Relaxed surfaces of LuCuO3 (Pna21)

Miller indices refer to the conventional cell with roughly a = 21.8 Å, b = 3.6 Å, c = 6.1 Å. A slab's termination, or an adsorbate's site, needn't be the most stable one. Unless it was free, the lattice is the bulk crystal's, which may come from another functional.

A (011) slab (32 Cu, 32 Lu and 96 O atoms), relaxed in r2SCAN+U with the first 56 atoms held:
160
Lattice="7.0739 0 0 0 21.8258 0 0 0 26.6687" pbc="T T F"
O 3.388 16.101 11.598
O 6.925 16.638 11.598
Lu 6.618 2.496 11.776
Lu 3.058 2.928 11.812
Lu 6.595 7.985 11.812
Lu 3.081 8.417 11.776
Lu 6.607 13.409 11.795
Lu 3.09 13.841 11.756
Lu 6.627 18.898 11.756
Lu 3.07 19.33 11.795
O 6.847 0.136 11.911
O 3.31 10.777 11.911
O 6.839 11.049 11.927
O 3.302 21.69 11.927
O 3.068 5.188 12.149
O 6.605 5.725 12.149
Cu 4.832 5.426 12.693
Cu 1.295 5.487 12.693
O 1.18 14.592 12.696
O 4.717 18.147 12.696
O 4.962 3.604 12.832
O 1.144 3.679 12.76
O 4.681 7.234 12.76
O 1.425 7.309 12.832
O 4.92 14.517 12.905
Cu 4.734 16.339 12.861
Cu 1.198 16.4 12.861
O 1.383 18.222 12.905
Cu 2.954 0.008 13.778
O 2.959 1.838 13.783
O 6.496 9.075 13.783
Cu 2.963 10.921 13.764
Cu 6.491 10.905 13.778
O 2.969 12.751 13.765
O 6.506 19.988 13.765
Cu 6.5 21.818 13.764
O 6.688 1.784 13.871
O 3.151 9.128 13.871
O 6.678 12.697 13.889
O 3.141 20.041 13.889
O 1.605 16.101 14.67
O 5.141 16.638 14.67
Lu 4.834 2.496 14.847
Lu 1.297 8.417 14.847
Lu 1.306 13.841 14.828
Lu 4.843 18.898 14.828
Lu 1.274 2.928 14.884
Lu 4.811 7.985 14.884
Lu 4.823 13.409 14.867
Lu 1.286 19.33 14.867
O 5.064 0.136 14.983
O 1.527 10.777 14.983
O 5.055 11.049 14.998
O 1.518 21.69 14.998
O 1.284 5.188 15.221
O 4.821 5.725 15.221
O 3.229 1.783 7.834
O 6.766 9.13 7.834
O 3.207 12.739 7.823
O 6.54 12.744 7.82
O 3.003 19.994 7.82
O 6.744 20 7.823
O 6.535 1.785 7.867
O 2.999 9.128 7.867
Cu 3.118 10.945 8.019
Cu 6.662 10.941 8.007
Cu 3.125 21.798 8.007
Cu 6.655 21.794 8.019
O 5.209 16.04 8.518
O 1.672 16.699 8.518
O 1.368 0.15 8.649
O 4.905 10.763 8.649
O 1.364 11.126 8.654
Lu 1.332 13.444 8.728
Lu 4.884 13.877 8.71
Lu 1.347 18.861 8.71
Lu 4.869 19.295 8.728
O 4.901 21.612 8.654
Lu 1.347 2.425 8.753
Lu 4.868 2.859 8.801
Lu 1.331 8.054 8.801
Lu 4.884 8.487 8.753
O 4.873 5.113 9.063
O 1.336 5.8 9.063
Cu 6.636 5.426 9.614
Cu 3.099 5.487 9.614
O 2.93 14.624 9.64
O 6.467 18.114 9.64
O 2.909 3.689 9.686
O 6.446 7.224 9.686
O 6.807 3.62 9.793
O 3.27 7.293 9.793
Cu 6.485 16.307 9.797
Cu 2.948 16.431 9.797
O 6.724 14.516 9.879
O 3.187 18.223 9.879
Cu 4.795 0.012 10.735
O 4.764 1.845 10.707
O 1.227 9.068 10.707
Cu 1.258 10.901 10.735
Cu 4.805 10.96 10.739
O 4.764 12.779 10.687
O 1.227 19.96 10.687
Cu 1.268 21.778 10.739
O 1.431 1.748 10.79
O 4.968 9.165 10.79
O 1.409 12.69 10.771
O 4.946 20.049 10.771
O 6.432 3.702 15.826
Cu 3.051 5.411 15.761
Cu 6.588 5.502 15.761
O 2.895 7.211 15.826
O 6.492 14.627 15.832
O 2.955 18.112 15.832
O 3.184 3.584 15.9
O 6.72 7.329 15.9
O 3.152 14.477 15.99
Cu 2.941 16.301 15.962
Cu 6.478 16.437 15.962
O 6.689 18.261 15.99
O 1.127 1.869 16.885
O 4.664 9.043 16.885
O 1.144 12.729 16.868
O 4.681 20.01 16.868
Cu 1.29 0.046 16.997
Cu 4.824 0.012 16.98
O 4.987 1.812 16.999
O 1.45 9.101 16.999
Cu 1.287 10.901 16.98
Cu 4.827 10.867 16.997
O 4.997 12.673 17.02
O 1.46 20.066 17.02
O 3.085 0.336 17.744
O 6.622 10.576 17.744
O 3.084 11.18 17.754
O 6.621 21.559 17.754
Lu 3.06 2.622 17.885
Lu 6.58 3.067 17.923
Lu 3.043 7.846 17.923
Lu 6.597 8.291 17.885
Lu 3.073 13.433 17.902
Lu 6.622 13.9 17.877
O 6.666 16.191 17.949
O 3.129 16.548 17.949
Lu 3.085 18.839 17.877
Lu 6.61 19.306 17.902
O 6.589 5.287 18.215
O 3.052 5.626 18.215
Cu 1.338 16.365 18.62
Cu 4.875 16.374 18.62
Cu 1.282 5.455 18.772
Cu 4.819 5.458 18.772
O 1.427 14.557 18.81
O 4.753 14.574 18.803
O 1.216 18.164 18.803
O 4.964 18.181 18.81
O 1.391 3.636 18.869
O 4.71 3.642 18.894
O 1.173 7.271 18.894
O 4.928 7.277 18.869

A (011) slab (32 Cu, 32 Lu and 96 O atoms), relaxed in r2SCAN+U with the first 66 atoms held:
160
Lattice="7.0739 0 0 0 21.8258 0 0 0 27.5275" pbc="T T F"
Cu 2.954 0.008 11.565
O 2.959 1.838 11.57
O 6.496 9.075 11.57
Cu 2.963 10.921 11.551
Cu 6.491 10.905 11.565
O 2.969 12.751 11.552
O 6.506 19.988 11.552
Cu 6.5 21.818 11.551
O 6.688 1.784 11.658
O 3.151 9.128 11.658
O 6.678 12.697 11.676
O 3.141 20.041 11.676
O 1.605 16.101 12.457
O 5.141 16.638 12.457
Lu 4.834 2.496 12.634
Lu 1.297 8.417 12.634
Lu 1.306 13.841 12.615
Lu 4.843 18.898 12.615
Lu 1.274 2.928 12.671
Lu 4.811 7.985 12.671
Lu 4.823 13.409 12.654
Lu 1.286 19.33 12.654
O 5.064 0.136 12.77
O 1.527 10.777 12.77
O 5.055 11.049 12.785
O 1.518 21.69 12.785
O 1.284 5.188 13.008
O 4.821 5.725 13.008
O 6.434 3.679 13.618
Cu 3.048 5.426 13.552
Cu 6.585 5.487 13.552
O 2.897 7.234 13.618
O 6.471 14.592 13.555
O 2.934 18.147 13.555
O 3.178 3.604 13.69
O 6.715 7.309 13.69
Cu 2.951 16.339 13.72
Cu 6.488 16.4 13.72
O 3.136 14.517 13.764
O 6.673 18.222 13.764
Cu 1.171 0.008 14.637
O 1.175 1.838 14.642
O 4.712 9.075 14.642
Cu 1.179 10.921 14.623
Cu 4.708 10.905 14.637
O 1.186 12.751 14.624
O 4.723 19.988 14.624
Cu 4.716 21.818 14.623
O 4.905 1.784 14.729
O 1.368 9.128 14.729
O 4.894 12.697 14.748
O 1.357 20.041 14.748
O 6.895 16.101 15.529
O 3.358 16.638 15.529
Lu 3.05 2.496 15.706
Lu 6.564 2.928 15.743
Lu 3.027 7.985 15.743
Lu 6.587 8.417 15.706
Lu 3.039 13.409 15.725
Lu 6.596 13.841 15.687
Lu 3.06 18.898 15.687
Lu 6.576 19.33 15.725
O 3.28 0.136 15.842
O 6.817 10.777 15.842
O 3.271 11.049 15.857
O 6.808 21.69 15.857
O 3.027 17.074 8.596
O 1.434 1.799 8.689
O 4.743 1.803 8.719
O 1.207 9.093 8.708
O 4.972 9.101 8.684
O 1.403 12.702 8.68
O 4.77 12.718 8.684
O 1.217 20.012 8.693
O 4.943 20.02 8.707
Cu 1.318 10.902 8.865
Cu 4.885 10.907 8.859
Cu 1.339 21.817 8.875
Cu 4.858 21.814 8.889
O 3.707 16.043 9.093
O 6.857 16.7 9.436
O 6.653 0.173 9.515
O 3.117 10.755 9.502
O 6.651 11.097 9.532
O 3.111 21.631 9.534
Lu 6.625 2.451 9.609
Lu 3.09 8.458 9.612
Lu 6.62 13.427 9.613
Lu 3.078 13.718 9.582
Lu 6.627 18.9 9.571
Lu 3.067 19.27 9.573
Lu 3.073 2.865 9.663
Lu 6.61 8.036 9.667
O 3.075 5.125 9.91
O 6.612 5.785 9.916
O 1.121 3.692 10.548
Cu 4.837 5.424 10.477
Cu 1.303 5.485 10.476
O 1.188 14.639 10.459
O 4.703 18.127 10.518
O 4.656 7.22 10.55
Cu 4.848 16.343 10.64
O 5.001 3.624 10.653
O 1.467 7.287 10.656
O 4.911 14.523 10.695
Cu 1.053 16.44 10.715
O 1.35 18.222 10.765
O 6.584 5.184 16.08
O 3.049 5.728 16.072
Cu 1.41 16.311 16.513
Cu 1.278 5.414 16.606
Cu 4.811 5.502 16.619
O 4.647 3.7 16.697
O 1.116 7.211 16.684
O 4.727 14.652 16.717
O 1.234 18.142 16.747
O 1.413 3.591 16.756
O 4.943 7.329 16.76
O 1.44 14.491 16.81
Cu 4.703 16.48 16.878
O 4.852 18.356 16.913
O 6.44 1.912 17.736
O 2.893 9.043 17.748
O 6.46 12.735 17.745
Cu 6.605 0.121 17.822
O 6.745 20.118 17.841
O 3.202 1.816 17.9
O 6.757 9.102 17.862
Cu 3.071 10.865 17.861
Cu 6.597 10.901 17.853
O 3.261 12.671 17.866
Cu 3.037 0.043 18.209
O 2.865 19.981 18.411
O 4.857 10.569 18.606
O 1.323 11.192 18.603
O 1.287 0.429 18.737
Lu 4.825 8.293 18.745
Lu 1.326 13.429 18.736
Lu 4.887 13.915 18.737
O 4.875 21.668 18.707
Lu 1.289 2.689 18.771
Lu 4.801 3.079 18.798
Lu 1.271 7.843 18.78
Lu 1.117 18.868 18.768
Lu 4.933 19.487 18.76
O 4.834 16.247 18.881
O 4.815 5.305 19.079
O 1.279 5.614 19.09
Cu 3.049 16.204 19.504
Cu 6.578 5.464 19.646
O 6.794 14.673 19.563
Cu 6.602 16.487 19.592
O 1.383 16.907 19.604
Cu 3.051 5.472 19.653
O 3.152 7.289 19.739
O 6.672 3.644 19.763
O 2.953 3.659 19.798
O 6.478 7.278 19.76
O 3.022 14.377 19.771
O 6.325 18.296 19.829

A (001) slab (16 Cu, 16 Lu and 48 O atoms), relaxed in r2SCAN+U with the first 28 atoms held:
80
Lattice="3.5522 0 0 0 21.8258 0 0 0 26.7103" pbc="T T F"
Lu 0.899 2.496 11.86
Lu 0.856 7.985 11.858
Lu 0.877 13.409 11.86
Lu 0.92 18.898 11.858
O 0.569 5.725 12.037
O 1.207 16.638 12.037
O 0.897 0.136 12.127
O 0.879 11.049 12.127
O 2.654 9.075 12.763
Cu 2.656 10.905 12.756
O 2.675 19.988 12.763
Cu 2.673 21.818 12.756
O 2.675 1.784 12.973
O 2.653 12.697 12.973
O 0.851 3.679 13.737
O 0.925 14.592 13.737
Cu 0.985 5.487 13.835
Cu 0.791 16.4 13.835
O 0.93 7.309 14.017
O 0.846 18.222 14.017
Lu 2.632 2.928 14.917
Lu 2.675 8.417 14.919
Lu 2.696 13.841 14.917
Lu 2.653 19.33 14.919
O 2.345 5.188 15.095
O 2.983 16.101 15.095
O 2.673 10.777 15.185
O 2.655 21.69 15.185
O 0.852 3.663 7.794
O 0.924 14.576 7.794
O 0.845 7.284 7.984
O 0.931 18.197 7.984
Cu 0.834 5.462 8.087
Cu 0.942 16.375 8.087
Lu 2.639 2.926 8.823
O 2.591 5.293 8.766
Lu 2.63 8.311 8.824
Lu 2.689 13.839 8.823
O 2.737 16.206 8.766
Lu 2.698 19.224 8.824
O 2.649 10.711 9.013
O 2.679 21.623 9.013
O 0.886 1.779 9.696
Cu 0.875 10.871 9.677
O 0.89 12.692 9.696
Cu 0.901 21.784 9.677
O 0.863 9.096 9.923
O 0.913 20.009 9.923
Cu 2.784 5.44 10.744
O 2.617 7.238 10.68
Cu 2.544 16.353 10.744
O 2.711 18.151 10.68
O 2.693 3.61 10.876
O 2.635 14.523 10.876
Cu 0.88 0.004 15.829
Cu 0.897 10.917 15.829
O 0.882 1.84 15.852
O 0.894 12.752 15.852
O 0.901 9.121 16.017
O 0.875 20.034 16.017
O 2.653 7.255 16.784
O 2.676 18.168 16.784
Cu 2.724 5.461 16.976
Cu 2.605 16.374 16.976
O 2.725 3.625 17.121
O 2.603 14.538 17.121
O 0.763 5.726 17.945
Lu 0.868 8.043 17.938
O 1.013 16.638 17.945
Lu 0.909 18.956 17.938
Lu 0.918 2.428 17.973
Lu 0.858 13.341 17.973
O 0.915 0.091 18.177
O 0.861 11.004 18.177
O 2.645 9.03 18.789
Cu 2.638 10.857 18.755
O 2.684 19.943 18.789
Cu 2.691 21.77 18.755
O 2.697 1.752 19.01
O 2.631 12.665 19.01

A (111) slab (32 Cu, 32 Lu and 96 O atoms), relaxed in r2SCAN+U with the first 58 atoms held:
160
Lattice="7.0739 0 0 1.7838 22.0409 0 0 0 27.7619" pbc="T T F"
Lu 3.07 18.175 11.661
O 1.18 13.358 11.893
O 4.92 13.255 12.089
O 3.302 20.494 12.12
O 6.847 20.765 12.143
O 6.496 7.743 12.201
Lu 4.834 1.08 12.338
O 3.151 7.784 12.295
Cu 4.734 15.065 12.3
Cu 8.271 15.125 12.308
Lu 1.274 1.503 12.434
Cu 2.963 9.574 12.439
O 4.717 16.878 12.388
Cu 6.491 9.556 12.451
O 1.383 16.923 12.606
O 2.969 11.386 12.695
O 6.678 11.316 12.81
O 1.284 3.694 13.083
Lu 4.811 6.511 13.139
O 4.821 4.225 13.158
Lu 1.297 6.943 13.163
O 3.178 2.03 13.538
O 6.434 2.115 13.477
O 1.527 9.262 13.626
Cu 3.048 3.854 13.654
Cu 6.585 3.914 13.663
O 5.055 9.528 13.679
O 6.506 18.552 13.704
O 3.141 18.588 13.834
Lu 4.823 11.884 13.877
Lu 1.306 12.317 13.9
O 2.897 5.635 13.972
Cu 2.954 20.378 13.974
Cu 6.5 20.365 13.957
O 6.715 5.699 14.054
O 1.605 14.577 14.058
O 5.141 15.109 14.133
O 1.175 0.149 14.234
O 4.905 0.084 14.313
Lu 4.843 17.325 14.604
Lu 8.36 17.747 14.703
O 6.471 12.93 14.935
O 3.136 12.826 15.131
O 4.712 7.315 15.243
O 8.592 20.066 15.162
O 5.064 20.337 15.185
O 1.368 7.356 15.336
Cu 2.951 14.637 15.342
Lu 3.05 0.652 15.379
Cu 6.488 14.697 15.35
O 2.934 16.45 15.43
Lu 6.564 1.075 15.476
Cu 1.179 9.146 15.48
Cu 4.708 9.128 15.493
O 6.673 16.495 15.648
O 1.186 10.958 15.737
O 4.894 10.887 15.852
O 6.575 3.266 16.125
O 6.719 19.457 7.738
O 3.108 19.438 7.775
O 1.46 16.265 8.118
Cu 3.171 21.207 8.21
Cu 6.66 21.213 8.199
O 1.455 0.972 8.301
O 4.778 0.98 8.32
Lu 8.438 18.445 8.573
Lu 4.918 18.691 8.675
O 8.457 21.21 8.821
O 4.925 20.969 8.872
O 2.054 13.919 9.098
O 7.71 13.941 9.138
Lu 6.654 1.404 9.337
O 1.232 8.052 9.328
O 4.982 8.11 9.33
Lu 3.099 1.855 9.445
Cu 2.713 15.655 9.356
Cu 7.229 15.685 9.367
O 6.536 17.342 9.377
O 3.263 17.364 9.568
Cu 1.339 9.797 9.84
Cu 4.896 9.867 9.781
O 4.789 11.679 9.87
O 3.097 4.039 10.034
O 1.447 11.549 9.983
O 6.633 4.687 10.111
Lu 6.626 6.948 10.173
Lu 3.104 7.334 10.174
O 1.136 2.529 10.434
O 3.138 9.589 10.41
O 5.04 2.441 10.534
O 6.661 9.957 10.483
Cu 4.867 4.249 10.625
Cu 1.316 4.313 10.64
O 3.643 14.866 10.738
O 8.328 18.966 10.704
Lu 6.66 12.335 10.784
Lu 3.107 12.676 10.805
O 4.977 19.047 10.79
O 4.678 6.012 10.952
Cu 4.876 20.825 11.041
O 1.473 6.065 11.088
Cu 8.45 20.739 11.097
O 2.992 0.599 11.206
O 6.798 15.47 11.159
O 6.746 0.475 11.28
Lu 6.61 17.733 11.595
O 3.043 3.869 16.214
Lu 3.037 6.187 16.223
Lu 6.589 6.567 16.211
O 4.635 1.735 16.507
O 1.41 1.6 16.568
O 6.75 8.862 16.621
Cu 1.276 3.442 16.675
Cu 4.803 3.532 16.675
O 3.344 9.176 16.757
Lu 3.033 11.369 16.796
O 4.697 18.1 16.793
Lu 6.582 11.847 16.905
O 1.118 5.226 17.022
O 8.52 18.149 16.973
O 4.945 5.313 17.107
O 6.799 14.081 17.132
Cu 4.842 19.91 17.172
Cu 8.353 19.946 17.189
O 3.267 14.594 17.27
O 8.192 21.784 17.317
O 5.009 21.7 17.427
Lu 3.101 16.817 17.601
Lu 6.584 17.216 17.713
Cu 1.409 14.207 17.931
O 6.616 19.497 17.867
O 3.084 20.155 17.921
O 4.573 12.43 17.992
O 1.491 12.264 18.173
O 8.298 15.95 18.35
Lu 1.283 0.344 18.383
O 2.951 6.907 18.438
O 6.705 6.906 18.409
Lu 4.804 0.822 18.485
Cu 4.7 14.25 18.482
Cu 6.397 8.661 18.568
O 4.914 16.076 18.631
O 1.446 9.055 18.881
O 6.373 10.553 18.966
O 4.819 2.994 19.141
O 1.283 3.284 19.141
Cu 3.21 8.623 19.122
Lu 1.28 5.519 19.163
Lu 4.836 5.871 19.237
O 2.934 1.228 19.535
O 6.693 1.237 19.508
Cu 3.036 3.035 19.696
Cu 6.602 3.044 19.692
O 4.922 8.128 19.668
Lu 1.289 10.878 19.714
Lu 4.887 11.677 19.867
O 3.12 4.819 20.08
O 6.528 4.83 20.109
O 3.274 10.355 20.078
O 5.416 13.658 20.095
